Relaxed crystal structures

KCd4P3 (R-3m), relaxed in r2SCAN+rVV10:
{"group": "R-3m", "cell": {"a": 4.348, "c": 35.254}, "sites": [["K", "3a", 0, 0, 0], ["Cd", "6c", 0, 0, 0.409], ["Cd", "6c", 0, 0, 0.1983], ["P", "6c", 0, 0, 0.2713], ["P", "3b", 0, 0, 0.5]]}

Cd4AsP3 (P21), relaxed in r2SCAN+rVV10:
{"group": "P2_1", "cell": {"a": 5.83, "b": 7.626, "c": 7.844, "beta": 90.22}, "sites": [["Cd", "2a", 0.4679, 0.1271, 0.6057], ["Cd", "2a", 0.0471, 0.8654, 0.1171], ["Cd", "2a", 0.5525, 0.8562, 0.89], ["Cd", "2a", 0.9566, 0.125, 0.3905], ["As", "2a", 0.1349, 0.0551, 0.8402], ["P", "2a", 0.3765, 0.9354, 0.3398], ["P", "2a", 0.8698, 0.9285, 0.655], ["P", "2a", 0.6249, 0.052, 0.1602]]}

Cd4SbP3 (P21), relaxed in r2SCAN+rVV10:
{"group": "P2_1", "cell": {"a": 5.971, "b": 7.735, "c": 7.99, "beta": 90.47}, "sites": [["Cd", "2a", 0.4828, 0.127, 0.5963], ["Cd", "2a", 0.0556, 0.8705, 0.1274], ["Cd", "2a", 0.565, 0.8463, 0.8895], ["Cd", "2a", 0.9506, 0.1166, 0.3915], ["Sb", "2a", 0.1422, 0.0526, 0.8359], ["P", "2a", 0.3802, 0.9343, 0.3403], ["P", "2a", 0.8598, 0.9114, 0.6439], ["P", "2a", 0.6208, 0.0452, 0.1602]]}

Cd4SbP3 (Pc), relaxed in r2SCAN+rVV10:
{"group": "Pc", "cell": {"a": 5.978, "b": 7.741, "c": 7.97, "beta": 90.46}, "sites": [["Cd", "2a", 0.475, 0.8864, 0.85], ["Cd", "2a", 0.0544, 0.6065, 0.3711], ["Cd", "2a", 0.5581, 0.6058, 0.1433], ["Cd", "2a", 0.9408, 0.8533, 0.6352], ["Sb", "2a", 0.1335, 0.8233, 0.0952], ["P", "2a", 0.3803, 0.6912, 0.5869], ["P", "2a", 0.8523, 0.6794, 0.9036], ["P", "2a", 0.62, 0.8029, 0.4066]]}

Cd4SbP3 (Pc), relaxed in r2SCAN:
{"group": "Pc", "cell": {"a": 6.025, "b": 7.765, "c": 8.015, "beta": 90.55}, "sites": [["Cd", "2a", 0.475, 0.8859, 0.85], ["Cd", "2a", 0.0554, 0.6071, 0.3718], ["Cd", "2a", 0.5598, 0.6062, 0.1431], ["Cd", "2a", 0.9405, 0.854, 0.6355], ["Sb", "2a", 0.1338, 0.8226, 0.0948], ["P", "2a", 0.3829, 0.6911, 0.5862], ["P", "2a", 0.8539, 0.6794, 0.9036], ["P", "2a", 0.6202, 0.8029, 0.4069]]}

Sn4AsP3 (P-3), relaxed in r2SCAN+rVV10:
{"group": "P-3", "cell": {"a": 8.906, "c": 6.062}, "sites": [["Sn", "6g", 0.1811, 0.3422, 0.3006], ["Sn", "2d", "1/3", "2/3", 0.6933], ["As", "2c", 0, 0, 0.1975], ["P", "6g", 0.5638, 0.6343, 0.9445]]}

Sn4AsP3 (R-3), relaxed in r2SCAN+rVV10:
{"group": "R-3", "cell": {"a": 8.759, "c": 20.185}, "sites": [["Sn", "18f", 0.1803, 0.3488, 0.0924], ["Sn", "6c", 0, 0, 0.2443], ["As", "6c", 0, 0, 0.0601], ["P", "18f", 0.5679, 0.6365, 0.9832]]}

Pb4AsP3 (P-3), relaxed in r2SCAN+rVV10:
{"group": "P-3", "cell": {"a": 9.144, "c": 6.461}, "sites": [["Pb", "6g", 0.1794, 0.344, 0.2894], ["Pb", "2d", "1/3", "2/3", 0.7103], ["As", "2c", 0, 0, 0.1865], ["P", "6g", 0.5635, 0.6304, 0.9478]]}

Pb4SbP3 (P-3), relaxed in r2SCAN+rVV10:
{"group": "P-3", "cell": {"a": 9.221, "c": 6.646}, "sites": [["Pb", "6g", 0.1919, 0.3667, 0.2851], ["Pb", "2d", "1/3", "2/3", 0.719], ["Sb", "2c", 0, 0, 0.2111], ["P", "6g", 0.5635, 0.6291, 0.948]]}

Pb4AsP3 (P-1), relaxed in r2SCAN+rVV10:
{"group": "P-1", "cell": {"a": 9.161, "b": 9.186, "c": 6.412, "alpha": 90.43, "beta": 89.63, "gamma": 119.81}, "sites": [["Pb", "2i", 0.1606, 0.3289, 0.2954], ["Pb", "2i", 0.6698, 0.8474, 0.2947], ["Pb", "2i", 0.1586, 0.8283, 0.2857], ["Pb", "2i", 0.6751, 0.3341, 0.299], ["As", "2i", 0.5687, 0.6418, 0.9384], ["P", "2i", 0.3703, 0.9326, 0.946], ["P", "2i", 0.0675, 0.4364, 0.9491], ["P", "2i", -0.0016, 0.0001, 0.1688]]}

Pb4AsP3 (R-3), relaxed in r2SCAN+rVV10:
{"group": "R-3", "cell": {"a": 8.889, "c": 22.376}, "sites": [["Pb", "18f", 0.1534, 0.3172, 0.0808], ["Pb", "6c", 0, 0, 0.2443], ["As", "6c", 0, 0, 0.4467], ["P", "18f", 0.5641, 0.6313, 0.9822]]}
